Relaxed structures: amorphous Si51B49 oxynitride with 46% N

A learned potential made each cell by melting and quenching, and DFT then relaxed it at 0 K.

A cell of the glass, with its volume free (B20N26O31Si20), relaxed in r2SCAN+rVV10:
97
Lattice="10.9019 0 0 0 10.9019 0 0 0 10.9019" pbc="T T T"
B 3.806 0.676 0.004
O 7.212 9.673 0.035
N 4.618 1.939 0.104
N 4.405 10.271 0.085
B 2.617 5.359 0.239
O 10.447 8.312 0.306
Si 0.905 1.221 0.411
N 2.616 3.927 0.416
O 8.003 5.66 0.454
O 0.205 10.724 0.787
Si 5.908 10.118 0.945
B 2.531 7.78 0.964
O 10.155 4.345 1.281
N 2.678 6.341 1.272
Si 0.31 9.236 1.418
B 4.824 2.447 1.458
O 1.172 2.069 1.794
N 1.878 8.683 1.83
O 8.574 2.436 1.935
O 6.008 2.988 1.89
N 6.565 0.402 2.015
Si 2.354 3.159 1.989
Si 7.626 6.041 2.016
O 6.017 6.145 2.247
O 8.381 7.433 2.305
O 5.696 9.089 2.259
Si 7.119 1.94 2.429
O 3.77 2.446 2.357
Si 9.367 3.724 2.589
O 8.22 4.851 2.947
Si 2.526 5.865 2.943
O 2.067 4.32 3.044
N 10.608 8.926 2.995
Si 6.493 10.11 3.297
B 5.279 6.485 3.353
Si 9.069 8.383 3.436
Si 1.359 8.388 3.515
O 4.011 6.044 3.567
O 1.38 6.736 3.643
O 7.984 9.575 3.693
N 10.335 3.373 3.858
O 7.287 1.928 4.079
O 5.869 7.217 4.373
N 2.321 9.044 4.616
N 5.921 10.879 4.725
O 9.214 7.483 4.784
B 10.416 2.648 4.896
B 6.944 0.992 5.007
B 2.515 10.18 5.325
O 1.492 0.212 5.616
B 8.455 6.78 5.641
O 8.706 5.431 5.829
B 5.067 10.439 5.867
O 3.748 10.542 5.883
Si 5.77 6.983 5.983
N 10.367 1.946 6.075
O 5.329 5.351 6.084
N 7.701 0.948 6.263
B 4.357 4.5 6.278
N 3.43 3.612 6.425
N 7.394 7.338 6.473
Si 0.772 0.999 6.771
Si 8.874 2.037 6.943
B 8.129 4.843 6.906
O 4.777 7.75 6.964
N 5.762 9.99 7.086
Si 7.272 10.572 7.244
N 8.149 3.481 7.278
O 1.763 2.043 7.516
B 2.844 2.927 7.508
O 10.845 10.767 7.745
B 5.216 8.773 7.945
N 7.709 5.404 8.217
Si 7.552 7.079 8.196
B 9.644 0.144 8.328
N 8.387 10.222 8.428
N 9.326 1.528 8.525
B 8.174 4.087 8.623
O 3.369 3.195 8.774
N 6.399 8.203 8.796
O 4.119 9.215 8.756
O 0.868 7.824 9.008
N 8.809 7.787 9.204
Si 7.675 9.058 9.528
B 9.667 2.37 9.618
B 2.049 7.397 9.619
N 8.882 3.599 9.769
B 0.859 5.57 9.799
N 2.168 5.892 9.784
Si 10.338 7.553 9.803
N 10.463 5.784 10.002
B 3.791 9.223 10.056
Si 3.221 2.68 10.271
O 10.726 2.08 10.442
N 2.429 1.124 10.521
N 2.854 8.209 10.483
Si 9.309 4.813 10.889

A cell of the glass, with its volume free (B20N26O31Si20), relaxed in r2SCAN+rVV10:
97
Lattice="10.452 0 0 0 10.452 0 0 0 10.452" pbc="T T T"
N 7.612 3.224 0.133
Si 6.766 4.689 0.204
B 5.46 8.068 0.535
N 4.749 9.447 0.515
N 9.772 2.777 0.564
O 1.676 7.98 0.634
Si 9.155 10.141 0.766
B 8.398 2.28 0.936
N 0.365 10.144 1.093
N 8.822 8.579 1.309
N 8.123 0.981 1.46
N 1.763 1.811 1.582
B 3.056 2.275 1.645
N 6.344 8.203 1.591
B 5.673 9.53 1.6
B 1.477 0.37 1.657
B 1.158 8.841 1.676
Si 0.43 2.899 1.829
O 6.877 5.194 1.757
N 4.184 2.835 1.901
B 7.703 7.955 1.885
O 1.092 4.342 2.24
B 9.519 7.778 2.348
N 2.226 9.789 2.315
B 7.083 1.011 2.478
N 6.002 0.055 2.621
N 0.419 7.894 2.661
N 8.338 7.077 2.865
B 4.199 3.489 3.149
O 10.027 2.518 3.201
Si 7.308 5.82 3.204
O 3.518 4.705 3.343
O 7.066 2.071 3.37
Si 1.923 4.602 3.644
B 1.185 7.416 3.737
Si 2.919 9.588 3.826
B 5.523 10.152 3.913
O 5.96 6.427 3.964
N 4.573 8.988 3.999
O 8.702 9.881 3.989
O 7.952 4.721 4.195
N 4.601 2.816 4.406
N 1.414 6.061 4.371
B 9.571 0.096 4.523
O 2.942 0.612 4.535
N 1.758 3.134 4.641
N 2.031 8.317 4.563
Si 6.13 2.092 4.723
Si 0.12 2.553 4.733
Si 5.29 7.646 4.758
Si 3.153 2.139 5.044
N 5.895 0.426 5.133
N 0.04 0.864 5.215
Si 2.275 6.968 5.552
Si 8.024 4.19 5.728
O 4.061 6.779 5.715
O 6.919 2.974 5.852
N 9.625 3.463 5.921
O 6.28 8.29 5.87
Si 5.913 9.793 6.465
O 3.311 2.04 6.648
O 3.126 4.975 6.673
B 4.259 5.723 6.714
Si 0.35 0.332 6.836
N 7.6 5.411 6.876
O 1.68 7.13 7.034
O 1.767 10.056 7.041
O 4.42 9.571 7.086
O 9.603 9.779 7.2
Si 10.241 3.222 7.511
O 7.006 10.193 7.587
O 0.359 1.71 7.692
O 9.99 6.316 7.672
N 5.169 5.618 7.799
O 1.015 4.185 7.899
B 6.577 5.398 7.926
B 0.602 7.15 7.894
B 3.383 2.029 8.006
Si 3.103 9.933 7.954
Si 2.538 4.458 8.144
Si 8.427 6.371 8.096
Si 8.358 9.531 8.225
O 8.087 7.942 8.295
O 9.126 3.52 8.63
O 3.43 0.887 8.705
O 3.342 3.193 8.703
O 0.586 7.921 9
O 2.871 5.622 9.213
N 7.311 5.593 9.228
N 2.861 8.845 9.199
Si 4.482 5.816 9.439
O 8.721 10.233 9.619
B 1.684 8.269 9.776
B 8.937 3.31 9.952
N 4.728 7.349 10.043
B 3.993 8.642 10.065
O 5.163 4.687 10.354

A cell of the glass, with its volume free (B20N28O32Si22), relaxed in r2SCAN+rVV10:
102
Lattice="10.8316 0 0 0 10.8316 0 0 0 10.8316" pbc="T T T"
Si 10.784 4.685 0.137
B 4.482 2.353 0.17
O 2.051 9.612 0.243
Si 0.903 10.791 0.428
Si 6.842 0.976 0.51
O 6.662 7.412 0.509
Si 3.535 8.983 0.523
N 7.42 10.144 0.527
O 3.284 7.331 0.728
N 1.688 1.476 0.752
O 10.583 6.127 0.816
O 0.507 3.595 1.214
O 10.372 10.547 1.306
O 9.174 8.308 1.39
N 4.661 2.867 1.464
Si 8.881 9.881 1.483
B 3.439 6.338 1.551
B 1.408 2.636 1.665
B 7 6.876 1.707
O 8.108 6.049 1.815
Si 9.552 6.815 1.834
O 4.028 9.465 1.976
N 6.61 1.464 2.179
N 3.572 5.328 2.336
B 5.529 2.327 2.461
Si 3.702 3.697 2.606
O 6.269 7.205 2.802
N 2.202 2.893 2.882
O 8.39 10.374 2.95
Si 7.767 0.993 3.333
O 10.246 6.841 3.272
Si 3.4 10.112 3.342
N 1.721 10.186 3.316
O 4.088 0.737 3.395
O 9.041 2.02 3.425
N 4.983 2.926 3.801
O 6.332 4.88 3.936
B 0.768 10.647 4.043
Si 6.546 6.46 4.23
B 1.905 2.596 4.296
B 4.239 1.684 4.495
B 5.845 3.829 4.635
O 3.891 9.165 4.589
O 10.58 0.335 4.687
Si 10.021 1.919 4.712
O 8.045 6.722 4.714
O 7.08 1.032 4.778
N 0.551 2.883 4.788
Si 9.639 6.604 4.752
N 2.931 2.147 5.163
O 10.022 5.105 5.179
B 6.082 0.303 5.376
N 5.495 7.094 5.359
O 6.317 9.781 5.461
Si 5.078 8.743 5.584
N 4.871 0.963 5.693
Si 0.405 4.256 5.791
N 10.261 7.708 5.802
O 1.827 5.024 5.911
O 9.093 2.29 5.991
O 6.103 3.691 5.96
Si 3.345 1.042 6.452
N 2.167 10.68 6.488
B 10.435 8.604 6.65
B 2.774 5.024 6.912
O 3.584 6.087 6.945
Si 5.045 6.733 6.968
B 1.138 10.228 7.047
N 4.818 8.435 7.309
N 10.784 3.866 7.395
Si 9.343 2.907 7.467
Si 6.367 4.091 7.534
N 10.829 9.592 7.537
O 6.017 5.69 7.742
N 8.037 3.913 8.029
N 2.774 4.04 7.978
O 3.622 1.163 8.079
O 5.89 0.072 8.195
O 9.745 1.592 8.352
N 5.228 3.144 8.42
Si 1.173 3.797 8.571
Si 5.483 9.34 8.569
Si 5.115 1.405 8.75
B 3.799 3.427 8.807
N 8.881 6.236 8.922
B 8.698 4.858 9.024
B 10.521 9.672 8.959
B 0.036 1.299 9.082
O 6.923 8.702 9.074
B 9.336 7.4 9.175
N 1.079 2.263 9.3
O 9.858 8.569 9.495
N 0.177 10.807 9.659
O 1.001 4.916 9.76
N 3.374 2.824 10.117
N 9.312 4.147 10.202
N 4.82 9.199 10.22
B 2.098 2.154 10.315
N 5.369 1.346 10.47
B 8.688 2.973 10.558
Si 6.509 8.861 10.663
N 8.14 1.859 10.801

A cell of the glass, with its volume free (B20N26O31Si20), relaxed in r2SCAN+rVV10:
97
Lattice="10.4163 0 0 0 10.4163 0 0 0 10.4163" pbc="T T T"
N 7.39 1.749 0.024
O 7.527 4.425 0.15
O 10.158 8.072 0.401
N 3.025 10.059 0.565
Si 5.755 10.076 0.74
N 9.764 0.314 0.815
B 2.967 6.374 0.789
N 2.807 2.4 1.045
N 5.246 8.418 0.961
N 4.867 1.219 1.074
O 8.205 6.602 1.232
B 2.248 9.007 1.239
Si 8.284 1.031 1.315
O 2.552 5.148 1.254
N 2.399 7.553 1.437
B 3.346 0.859 1.503
Si 9.483 7.438 1.709
B 0.37 0.248 1.821
N 7.154 10.165 1.755
O 1.187 9.579 1.869
Si 2.807 3.761 2.074
O 5.078 6.037 2.202
O 0.086 6.425 2.455
Si 5.096 7.646 2.516
N 8.671 2.026 2.699
O 0.543 1.172 2.818
Si 4.81 1.92 2.769
N 4.414 3.602 2.82
O 9.053 8.565 2.787
Si 1.511 7.032 2.875
N 3.581 0.743 3.054
O 6.965 4.187 3.121
Si 7.564 9.129 3.076
Si 5.479 4.876 3.284
B 9.962 1.943 3.357
N 1.771 3.83 3.398
N 6.523 7.816 3.4
O 6.147 1.754 3.638
O 4.023 8.122 3.636
Si 7.446 2.736 3.66
O 1.399 8.325 3.908
N 2.437 6.2 4.087
B 3.021 0.527 4.375
B 2.201 4.858 4.384
O 7.625 9.946 4.49
B 6.495 7 4.606
N 10.293 2.507 4.664
Si 2.764 7.867 4.694
Si 1.574 2.845 4.784
N 5.661 5.769 4.804
O 2.382 1.477 5.102
O 7.948 2.807 5.2
O 3.225 9.791 5.182
B 9.251 2.618 5.62
N 2.32 4.13 5.669
N 7.365 7.445 5.667
Si 7.534 9.129 5.882
B 5.755 5.18 6.176
B 7.838 6.391 6.53
N 2.544 8.03 6.455
B 3.053 9.356 6.526
B 3.248 4.738 6.605
O 8.862 9.498 6.723
O 6.197 9.583 6.744
O 6.961 5.384 6.833
O 9.483 2.45 6.948
N 4.718 4.403 6.85
O 9.147 6.415 6.92
O 4.642 2.038 7.188
O 2.826 5.824 7.296
B 1.983 6.903 7.279
N 3.653 10.117 7.658
B 3.8 1.191 7.822
B 8.409 2.212 7.77
B 4.92 3.288 7.781
O 0.794 6.817 7.966
B 8.65 10.029 7.953
B 9.879 6.433 8.067
Si 5.3 9.496 8.075
N 8.028 0.897 8.175
O 7.68 3.259 8.26
O 4.874 8.044 8.572
N 3.138 1.541 9.018
N 0.98 9.844 9.032
O 8.792 9.243 9.066
O 9.246 6.064 9.244
B 7.149 0.8 9.322
N 5.215 3.229 9.286
Si 2.432 0.006 9.405
N 6.047 10.29 9.42
O 6.583 6.626 9.649
Si 6.924 3.227 9.707
Si 5.174 7.335 10.001
Si 10.114 9.489 10.013
Si 4.047 2.319 10.242
Si 7.937 5.946 10.205
O 3.889 6.38 10.195

A cell of the glass, with its volume free (B20N26O31Si20), relaxed in r2SCAN+rVV10:
97
Lattice="10.8475 0 0 0 10.8475 0 0 0 10.8475" pbc="T T T"
Si 4.045 3.401 0.042
N 6.856 5.685 0.094
Si 3.446 0.798 0.166
N 7.707 7.841 0.2
O 7.899 10.503 0.399
Si 9.251 0.547 0.543
N 4.913 7.85 0.61
N 4.174 10.157 0.592
O 10.418 10.314 0.59
O 0.871 3.253 0.661
O 9.634 5.427 0.963
Si 6.334 7.068 1.043
N 3.172 2.096 1.16
Si 0.796 9.52 1.196
N 4.992 3.915 1.403
Si 4.113 8.867 1.786
O 9.184 1.415 1.887
Si 1.926 2.978 1.891
O 0.416 8.198 2.053
O 2.787 8.001 2.23
O 1.64 10.537 2.158
B 9.581 5.192 2.318
B 1.53 7.481 2.433
B 5.806 3.433 2.501
O 6.704 2.405 2.602
B 4.189 4.266 2.595
N 2.754 4.322 2.735
O 10.452 4.276 2.83
N 6.354 7.111 2.784
O 1.34 6.283 3.023
N 1.053 2.143 3.136
O 5.316 0.591 3.204
B 6.528 1.17 3.176
N 8.682 5.797 3.244
N 4.829 9.088 3.356
Si 1.048 0.483 3.458
Si 9.108 1.012 3.456
B 2.31 5.441 3.547
B 7.383 6.428 3.488
N 5.255 4.245 3.59
O 7.607 0.495 3.74
O 10.341 10.821 3.721
B 5.383 7.79 3.766
Si 10.776 3.147 3.911
B 4.911 10.408 4.047
O 9.441 2.33 4.342
O 1.902 0.134 4.747
B 8.601 5.579 4.713
N 2.786 5.84 4.876
N 7.305 6.152 4.931
B 5.084 3.908 4.999
N 5.054 7.097 5.01
O 0.593 3.84 5.226
O 4.545 2.7 5.269
B 5.972 6.009 5.373
N 4.554 10.795 5.395
B 3.729 6.738 5.519
O 9.488 5.124 5.624
B 10.832 4.928 5.768
O 5.472 4.838 5.945
Si 2.934 10.735 5.959
B 2.035 6.102 6.105
Si 4.746 1.493 6.352
O 0.755 5.823 6.459
O 2.341 9.41 6.61
N 2.988 6.922 6.842
N 3.166 1.142 7.097
N 9.3 7.481 7.216
N 5.934 1.854 7.403
Si 2.512 8.288 7.745
B 9.012 6.645 8.19
O 0.843 8.421 8.302
Si 10.104 8.483 8.255
Si 2.737 1.491 8.685
O 1.619 2.637 8.87
Si 5.8 2.197 8.971
N 3.388 8.867 9.099
O 9.089 9.324 9.187
N 8.829 6.139 9.423
O 0.115 4.601 9.548
O 6.208 9.383 9.497
O 5.797 3.764 9.731
N 2.285 0.252 9.796
O 7.093 1.605 9.774
N 4.241 1.867 9.753
B 2.375 9.677 9.878
B 8.238 2.311 9.985
Si 1.483 3.801 10.05
O 9.403 1.59 10.167
N 8.214 3.731 10.172
Si 4.747 9.013 10.181
Si 7.71 9.296 10.203
B 6.897 4.376 10.32
N 2.961 4.485 10.302
Si 9.571 4.805 10.316
B 7.842 6.585 10.409
O 1.657 8.969 10.797
